Relaxed structures: Sb4Te3

In Sb4Te3, one Sb atom in 28 (6-fold site) was replaced by Mn or Nb. All runs used one cell of 49 atoms, in which the atoms and the lattice relaxed.

Mn substituting for Sb (6-fold site) in Sb4Te3 (R-3m), 1 in 28, spin-polarized, relaxed in r2SCAN:
{"group": "R3", "cell": {"a": 11.357, "c": 43.504}, "sites": [["Mn", "3a", 0, 0, 0.2904], ["Sb", "3a", 0, 0, 0.1498], ["Sb", "3a", 0, 0, 0.7123], ["Sb", "3a", 0, 0, 0.8515], ["Sb", "9b", 0.0479, 0.8095, 0.3786], ["Sb", "9b", 0.0481, 0.8102, 0.518], ["Sb", "9b", 0.0481, 0.8098, 0.8163], ["Sb", "9b", 0.049, 0.8066, 0.9539], ["Sb", "9b", 0.1427, 0.4288, 0.8516], ["Sb", "9b", 0.1428, 0.4253, 0.2869], ["Sb", "9b", 0.1428, 0.4296, 0.7111], ["Sb", "9b", 0.143, 0.4285, 0.1495], ["Te", "3a", 0, 0, 0.0006], ["Te", "3a", 0, 0, 0.4183], ["Te", "3a", 0, 0, 0.5815], ["Te", "9b", 0.0447, 0.8183, 0.2514], ["Te", "9b", 0.0464, 0.809, 0.0838], ["Te", "9b", 0.047, 0.8091, 0.6667], ["Te", "9b", 0.1415, 0.4281, 0.5815], ["Te", "9b", 0.1426, 0.4274, 0.4177], ["Te", "9b", 0.1502, 0.4371, 0.9982]]}

Mn substituting for Sb (6-fold site) in Sb4Te3 (R-3m), 1 in 28, spin-polarized, relaxed in PBEsol:
{"group": "R3", "cell": {"a": 11.305, "c": 40.72}, "sites": [["Mn", "3a", 0, 0, 0.2888], ["Sb", "3a", 0, 0, 0.1479], ["Sb", "3a", 0, 0, 0.7143], ["Sb", "3a", 0, 0, 0.8522], ["Sb", "9b", 0.0468, 0.8085, 0.5196], ["Sb", "9b", 0.0477, 0.8098, 0.3806], ["Sb", "9b", 0.0484, 0.8092, 0.8145], ["Sb", "9b", 0.0493, 0.8071, 0.9519], ["Sb", "9b", 0.1411, 0.4293, 0.7131], ["Sb", "9b", 0.1422, 0.4253, 0.2852], ["Sb", "9b", 0.1423, 0.4294, 0.1483], ["Sb", "9b", 0.1431, 0.429, 0.8529], ["Te", "3a", 0, 0, 0.4233], ["Te", "3a", 0, 0, 0.577], ["Te", "3a", 0, 0, 0.9998], ["Te", "9b", 0.0439, 0.8243, 0.2476], ["Te", "9b", 0.0457, 0.8089, 0.0886], ["Te", "9b", 0.0474, 0.8096, 0.6664], ["Te", "9b", 0.1422, 0.4275, 0.4226], ["Te", "9b", 0.1425, 0.428, 0.5768], ["Te", "9b", 0.154, 0.4419, 0.9975]]}

Mn substituting for Sb (6-fold site) in Sb4Te3 (R-3m), 1 in 28, spin-polarized, relaxed in r2SCAN+rVV10:
{"group": "R3", "cell": {"a": 11.325, "c": 42.199}, "sites": [["Mn", "3a", 0, 0, 0.7105], ["Sb", "3a", 0, 0, 0.1483], ["Sb", "3a", 0, 0, 0.2866], ["Sb", "3a", 0, 0, 0.8509], ["Sb", "9b", 0.0464, 0.2371, 0.9544], ["Sb", "9b", 0.0473, 0.2378, 0.8146], ["Sb", "9b", 0.0474, 0.238, 0.5177], ["Sb", "9b", 0.0508, 0.2412, 0.3807], ["Sb", "9b", 0.1401, 0.7154, 0.7138], ["Sb", "9b", 0.1428, 0.7149, 0.8511], ["Sb", "9b", 0.1432, 0.7146, 0.287], ["Sb", "9b", 0.1432, 0.7146, 0.1481], ["Te", "3a", 0, 0, 0.4207], ["Te", "3a", 0, 0, 0.5794], ["Te", "3a", 0, 0, 0.9997], ["Te", "9b", 0.0462, 0.229, 0.6685], ["Te", "9b", 0.0472, 0.2386, 0.0874], ["Te", "9b", 0.0481, 0.2391, 0.2466], ["Te", "9b", 0.1423, 0.713, 0.5805], ["Te", "9b", 0.1426, 0.7137, 0], ["Te", "9b", 0.1524, 0.7114, 0.4174]]}

Nb substituting for Sb (6-fold site) in Sb4Te3 (R-3m), 1 in 28, spin-polarized, relaxed in r2SCAN:
{"group": "R3", "cell": {"a": 11.36, "c": 43.725}, "sites": [["Nb", "3a", 0, 0, 0.7092], ["Sb", "3a", 0, 0, 0.1487], ["Sb", "3a", 0, 0, 0.2881], ["Sb", "3a", 0, 0, 0.8503], ["Sb", "9b", 0.0469, 0.2375, 0.8152], ["Sb", "9b", 0.0477, 0.2386, 0.5174], ["Sb", "9b", 0.049, 0.2392, 0.3795], ["Sb", "9b", 0.0517, 0.2377, 0.9549], ["Sb", "9b", 0.1413, 0.7135, 0.7126], ["Sb", "9b", 0.1435, 0.7154, 0.8504], ["Sb", "9b", 0.1435, 0.7147, 0.1491], ["Sb", "9b", 0.1452, 0.7166, 0.2885], ["Te", "3a", 0, 0, 0.4181], ["Te", "3a", 0, 0, 0.5823], ["Te", "3a", 0, 0, 0.9995], ["Te", "9b", 0.0449, 0.226, 0.6693], ["Te", "9b", 0.0476, 0.2385, 0.0846], ["Te", "9b", 0.0482, 0.2386, 0.2493], ["Te", "9b", 0.1421, 0.7129, 0.5831], ["Te", "9b", 0.1421, 0.7136, 0.9999], ["Te", "9b", 0.1545, 0.7108, 0.414]]}

Nb substituting for Sb (6-fold site) in Sb4Te3 (R-3m), 1 in 28, spin-polarized, relaxed in PBEsol:
{"group": "R3", "cell": {"a": 11.358, "c": 40.508}, "sites": [["Nb", "3a", 0, 0, 0.7107], ["Sb", "3a", 0, 0, 0.1481], ["Sb", "3a", 0, 0, 0.2862], ["Sb", "3a", 0, 0, 0.8523], ["Sb", "9b", 0.046, 0.2371, 0.5188], ["Sb", "9b", 0.0473, 0.2375, 0.814], ["Sb", "9b", 0.048, 0.2395, 0.3814], ["Sb", "9b", 0.0503, 0.2385, 0.9528], ["Sb", "9b", 0.142, 0.7147, 0.7148], ["Sb", "9b", 0.1423, 0.7151, 0.8523], ["Sb", "9b", 0.1426, 0.7139, 0.1475], ["Sb", "9b", 0.1441, 0.7157, 0.2858], ["Te", "3a", 0, 0, 0.0007], ["Te", "3a", 0, 0, 0.4224], ["Te", "3a", 0, 0, 0.5768], ["Te", "9b", 0.045, 0.2232, 0.6695], ["Te", "9b", 0.0478, 0.2382, 0.2441], ["Te", "9b", 0.0485, 0.238, 0.0895], ["Te", "9b", 0.1426, 0.7137, 0.0004], ["Te", "9b", 0.1426, 0.7127, 0.578], ["Te", "9b", 0.16, 0.7103, 0.4186]]}

Nb substituting for Sb (6-fold site) in Sb4Te3 (R-3m), 1 in 28, spin-polarized, relaxed in r2SCAN+rVV10:
{"group": "R3", "cell": {"a": 11.337, "c": 42.249}, "sites": [["Nb", "3a", 0, 0, 0.2897], ["Sb", "3a", 0, 0, 0.1489], ["Sb", "3a", 0, 0, 0.713], ["Sb", "3a", 0, 0, 0.8516], ["Sb", "9b", 0.0469, 0.8082, 0.9529], ["Sb", "9b", 0.0479, 0.8098, 0.5182], ["Sb", "9b", 0.0488, 0.8099, 0.8155], ["Sb", "9b", 0.0497, 0.8117, 0.3794], ["Sb", "9b", 0.1425, 0.4286, 0.1487], ["Sb", "9b", 0.1429, 0.4292, 0.8519], ["Sb", "9b", 0.1433, 0.4275, 0.2861], ["Sb", "9b", 0.1468, 0.429, 0.713], ["Te", "3a", 0, 0, 0.0002], ["Te", "3a", 0, 0, 0.4203], ["Te", "3a", 0, 0, 0.5795], ["Te", "9b", 0.0443, 0.8216, 0.2502], ["Te", "9b", 0.0464, 0.8089, 0.0862], ["Te", "9b", 0.0469, 0.8088, 0.6667], ["Te", "9b", 0.1425, 0.4282, 0.5796], ["Te", "9b", 0.1428, 0.4281, 0.4199], ["Te", "9b", 0.1522, 0.4406, 0.9974]]}
